Relaxed structures from a DFT study of interstitial H next to interstitial O in Al2O3 (R-3c)

They can include metastable forms, forms that only their symmetry keeps from distorting, and reference structures, such as a clean host or a free molecule. Many lattices were held, and may come from another functional. Learned potentials proposed many of the starting structures, and made any amorphous part.

A supercell with the defect (32 Al, 1 H and 49 O atoms, charge -1), relaxed in r2SCAN:
82
Lattice="4.7596 8.2438 0 9.5191 0 0 4.7596 -2.7479 -8.6642" pbc="T T T"
O 5.336 -1.984 -8.653
Al 11.955 4.054 -8.523
Al 14.285 -0.108 -8.441
Al 9.446 -0.011 -8.397
Al 16.651 4.122 -8.41
O 10.397 -1.375 -7.578
O 12.595 -0.125 -7.585
O 10.22 1.449 -7.565
O 15.015 1.499 -7.595
O 8.064 2.749 -7.571
O 12.824 2.721 -7.581
O 10.31 3.908 -7.616
O 14.994 4.019 -7.577
O 12.542 5.612 -7.607
O 17.356 5.622 -7.562
O 7.783 -0.132 -7.549
Al 9.619 5.477 -7.069
O 5.435 -0.939 -6.865
Al 14.225 5.496 -6.751
Al 7.126 1.397 -6.698
Al 11.887 1.363 -6.737
Al 9.524 2.752 -6.252
Al 14.276 2.751 -6.274
Al 11.866 -1.379 -6.238
Al 7.137 -1.298 -6.155
H 4.748 -0.871 -6.144
O 8.806 4.272 -5.474
O 8.789 -1.483 -5.415
O 11.159 0.13 -5.401
O 8.63 1.393 -5.385
O 13.377 1.386 -5.4
O 11.178 2.635 -5.409
O 6.406 2.665 -5.432
O 13.53 4.239 -5.433
O 10.982 5.501 -5.428
O 15.715 5.484 -5.435
O 3.89 -1.389 -5.216
O 6.488 0.207 -5.238
Al 7.155 4.134 -4.616
Al 11.892 4.131 -4.578
Al 9.527 -0.007 -4.487
Al 4.789 0.097 -4.428
Al 9.527 5.518 -4.168
Al 11.899 1.382 -4.085
Al 14.284 5.486 -4.102
Al 7.189 1.393 -4.029
O 7.868 2.923 -3.316
O 5.67 4.118 -3.259
O 10.441 4.137 -3.271
O 7.888 5.357 -3.281
O 15.036 6.943 -3.313
O 8.099 -0.008 -3.228
O 3.354 0.051 -3.227
O 5.522 1.301 -3.177
O 10.274 1.269 -3.196
O 12.63 2.87 -3.246
O 12.636 5.386 -3.249
O 10.278 6.99 -3.232
Al 7.167 6.824 -2.541
Al 4.754 2.768 -2.382
Al 9.489 2.782 -2.429
Al 11.945 6.888 -2.397
Al 4.766 -0.031 -1.872
Al 7.142 4.099 -1.939
Al 11.887 4.128 -1.936
Al 9.59 0.105 -1.685
O 1.894 -0.287 -1.299
O 8.523 1.62 -1.305
O 6.41 -0.123 -1.055
O 4.023 1.477 -1.062
O 6.158 2.778 -1.069
O 10.974 2.751 -1.1
O 3.996 4.001 -1.068
O 8.801 4.018 -1.1
O 6.419 5.538 -1.101
O 11.208 5.607 -1.077
O 8.69 6.793 -1.079
O 13.386 6.876 -1.056
Al 2.342 1.254 -0.363
Al 7.077 1.409 -0.257
Al 9.563 5.442 -0.239
Al 4.776 5.462 -0.247

A supercell with the defect (32 Al, 1 H and 49 O atoms, charge -1), relaxed in HSE06:
82
Lattice="4.7596 8.2438 0 9.5191 0 0 4.7596 -2.7479 -8.6642" pbc="T T T"
O 5.338 -1.982 -8.656
Al 11.956 4.053 -8.523
Al 14.285 -0.109 -8.441
Al 9.446 -0.011 -8.395
Al 16.651 4.122 -8.409
O 10.397 -1.376 -7.578
O 12.595 -0.125 -7.585
O 10.22 1.449 -7.565
O 15.015 1.499 -7.595
O 8.065 2.749 -7.571
O 12.824 2.721 -7.58
O 10.31 3.907 -7.617
O 14.995 4.019 -7.576
O 12.542 5.612 -7.608
O 17.358 5.622 -7.563
O 7.783 -0.132 -7.548
Al 9.62 5.475 -7.075
O 5.436 -0.944 -6.865
Al 14.225 5.496 -6.752
Al 7.125 1.397 -6.699
Al 11.887 1.364 -6.738
Al 14.276 2.751 -6.272
Al 11.867 -1.378 -6.236
Al 7.137 -1.298 -6.153
Al 9.522 2.752 -6.25
H 4.751 -0.878 -6.147
O 8.806 4.272 -5.473
O 8.788 -1.484 -5.416
O 11.159 0.13 -5.401
O 8.629 1.393 -5.385
O 13.376 1.387 -5.4
O 11.177 2.635 -5.408
O 6.406 2.665 -5.433
O 13.531 4.24 -5.433
O 10.983 5.501 -5.428
O 15.716 5.484 -5.435
O 3.894 -1.387 -5.217
O 6.486 0.207 -5.238
Al 7.155 4.134 -4.617
Al 11.892 4.131 -4.579
Al 9.526 -0.008 -4.487
Al 4.788 0.099 -4.427
Al 9.527 5.519 -4.169
Al 11.898 1.384 -4.084
Al 14.284 5.486 -4.101
Al 7.189 1.392 -4.028
O 7.867 2.923 -3.316
O 5.67 4.118 -3.259
O 10.441 4.138 -3.271
O 7.888 5.358 -3.281
O 15.034 6.944 -3.314
O 8.098 -0.008 -3.228
O 3.354 0.052 -3.227
O 5.521 1.301 -3.176
O 10.273 1.269 -3.195
O 12.63 2.871 -3.246
O 12.636 5.386 -3.249
O 10.277 6.991 -3.231
Al 7.166 6.825 -2.544
Al 4.755 2.768 -2.383
Al 9.49 2.782 -2.43
Al 11.945 6.889 -2.398
Al 4.766 -0.032 -1.869
Al 7.143 4.099 -1.938
Al 11.887 4.128 -1.935
Al 9.589 0.106 -1.683
O 1.893 -0.289 -1.3
O 8.524 1.621 -1.304
O 6.41 -0.124 -1.054
O 4.023 1.477 -1.061
O 6.158 2.778 -1.07
O 10.974 2.751 -1.1
O 3.997 4 -1.068
O 8.801 4.017 -1.1
O 6.419 5.537 -1.1
O 11.209 5.607 -1.077
O 8.69 6.793 -1.077
O 13.386 6.877 -1.057
Al 2.343 1.254 -0.364
Al 7.076 1.409 -0.257
Al 9.564 5.442 -0.24
Al 4.777 5.462 -0.248

A supercell with the defect (32 Al, 1 H and 49 O atoms, charge -1), relaxed in PBEsol:
82
Lattice="4.7596 8.2438 0 9.5191 0 0 4.7596 -2.7479 -8.6642" pbc="T T T"
O 5.323 -1.984 -8.653
Al 11.953 4.06 -8.519
Al 14.284 -0.11 -8.437
Al 9.447 -0.011 -8.396
Al 16.653 4.12 -8.408
O 10.397 -1.376 -7.578
O 7.78 -0.135 -7.555
O 12.594 -0.126 -7.586
O 10.22 1.449 -7.566
O 15.015 1.499 -7.595
O 8.066 2.746 -7.571
O 12.825 2.723 -7.582
O 10.312 3.904 -7.614
O 14.993 4.018 -7.577
O 12.539 5.614 -7.602
O 17.35 5.623 -7.561
Al 9.617 5.475 -7.059
O 5.437 -0.931 -6.86
Al 14.223 5.495 -6.753
Al 7.126 1.393 -6.698
Al 11.889 1.365 -6.741
Al 14.277 2.75 -6.272
Al 9.524 2.751 -6.251
Al 11.859 -1.378 -6.242
Al 7.136 -1.302 -6.155
H 4.717 -0.893 -6.13
O 8.808 4.278 -5.481
O 8.791 -1.484 -5.414
O 11.159 0.13 -5.402
O 8.63 1.393 -5.386
O 13.377 1.384 -5.402
O 11.18 2.632 -5.41
O 6.407 2.663 -5.43
O 13.532 4.239 -5.432
O 10.979 5.498 -5.432
O 15.712 5.485 -5.433
O 3.886 -1.391 -5.217
O 6.496 0.206 -5.233
Al 7.156 4.136 -4.621
Al 11.894 4.129 -4.581
Al 9.527 -0.005 -4.492
Al 4.797 0.099 -4.433
Al 9.531 5.517 -4.164
Al 11.901 1.38 -4.084
Al 14.284 5.488 -4.098
Al 7.194 1.396 -4.021
O 7.873 2.93 -3.321
O 5.674 4.118 -3.26
O 10.443 4.137 -3.272
O 7.892 5.355 -3.283
O 12.634 5.385 -3.251
O 15.033 6.95 -3.302
O 8.104 -0.009 -3.225
O 3.358 0.052 -3.227
O 5.526 1.3 -3.173
O 10.275 1.27 -3.2
O 12.631 2.871 -3.248
O 10.277 6.99 -3.235
Al 7.173 6.822 -2.538
Al 4.754 2.769 -2.383
Al 9.494 2.78 -2.431
Al 11.943 6.888 -2.398
Al 4.764 -0.028 -1.87
Al 7.145 4.097 -1.937
Al 11.887 4.128 -1.936
Al 9.589 0.099 -1.698
O 1.897 -0.279 -1.298
O 8.517 1.62 -1.319
O 6.409 -0.127 -1.056
O 4.024 1.48 -1.061
O 6.158 2.78 -1.067
O 10.973 2.752 -1.101
O 3.996 4 -1.069
O 8.803 4.015 -1.098
O 6.421 5.543 -1.105
O 11.208 5.608 -1.078
O 8.686 6.792 -1.084
O 13.383 6.873 -1.057
Al 2.339 1.263 -0.357
Al 7.079 1.405 -0.259
Al 4.777 5.462 -0.251
Al 9.563 5.443 -0.239

A supercell with the defect (32 Al, 1 H and 49 O atoms, charge -1), relaxed in RPBE:
82
Lattice="4.7596 8.2438 0 9.5191 0 0 4.7596 -2.7479 -8.6642" pbc="T T T"
O 5.323 -1.989 -8.647
Al 11.952 4.06 -8.518
Al 14.282 -0.107 -8.444
Al 9.446 -0.011 -8.396
Al 16.653 4.12 -8.407
O 10.392 -1.376 -7.577
O 7.781 -0.132 -7.555
O 12.594 -0.122 -7.589
O 10.221 1.445 -7.565
O 15.017 1.498 -7.597
O 8.062 2.746 -7.571
O 12.821 2.723 -7.582
O 10.314 3.907 -7.61
O 14.995 4.022 -7.578
O 12.541 5.611 -7.6
O 17.35 5.619 -7.558
Al 9.614 5.476 -7.047
O 5.436 -0.92 -6.863
Al 14.224 5.495 -6.753
Al 7.126 1.394 -6.698
Al 11.888 1.364 -6.741
Al 14.277 2.75 -6.273
Al 9.525 2.75 -6.251
Al 11.861 -1.379 -6.24
Al 7.14 -1.301 -6.155
H 4.732 -0.863 -6.145
O 8.806 4.274 -5.48
O 8.791 -1.48 -5.414
O 11.158 0.126 -5.403
O 8.635 1.391 -5.386
O 13.382 1.382 -5.403
O 11.178 2.635 -5.409
O 6.405 2.665 -5.43
O 13.529 4.235 -5.433
O 10.982 5.499 -5.435
O 15.716 5.484 -5.433
O 3.885 -1.396 -5.219
O 6.497 0.202 -5.23
Al 7.155 4.135 -4.621
Al 11.893 4.129 -4.582
Al 9.528 -0.006 -4.491
Al 4.797 0.095 -4.433
Al 9.53 5.517 -4.164
Al 11.902 1.38 -4.085
Al 14.284 5.488 -4.098
Al 7.195 1.394 -4.02
O 7.875 2.926 -3.323
O 5.669 4.117 -3.26
O 10.44 4.138 -3.273
O 7.894 5.356 -3.279
O 12.636 5.388 -3.252
O 15.034 6.946 -3.301
O 8.102 -0.01 -3.224
O 3.355 0.051 -3.229
O 5.528 1.303 -3.173
O 10.278 1.272 -3.2
O 12.634 2.867 -3.248
O 10.279 6.984 -3.235
Al 7.173 6.822 -2.539
Al 4.754 2.769 -2.383
Al 9.495 2.78 -2.433
Al 11.944 6.887 -2.397
Al 4.764 -0.028 -1.869
Al 7.145 4.097 -1.936
Al 11.887 4.128 -1.936
Al 9.589 0.098 -1.696
O 1.897 -0.276 -1.301
O 8.515 1.617 -1.319
O 6.408 -0.124 -1.055
O 4.022 1.477 -1.06
O 6.161 2.781 -1.067
O 10.977 2.752 -1.101
O 3.994 4.004 -1.069
O 8.801 4.018 -1.098
O 6.418 5.54 -1.103
O 11.206 5.604 -1.078
O 8.689 6.792 -1.084
O 13.387 6.871 -1.058
Al 2.338 1.262 -0.355
Al 7.078 1.405 -0.257
Al 9.563 5.443 -0.24
Al 4.777 5.462 -0.249
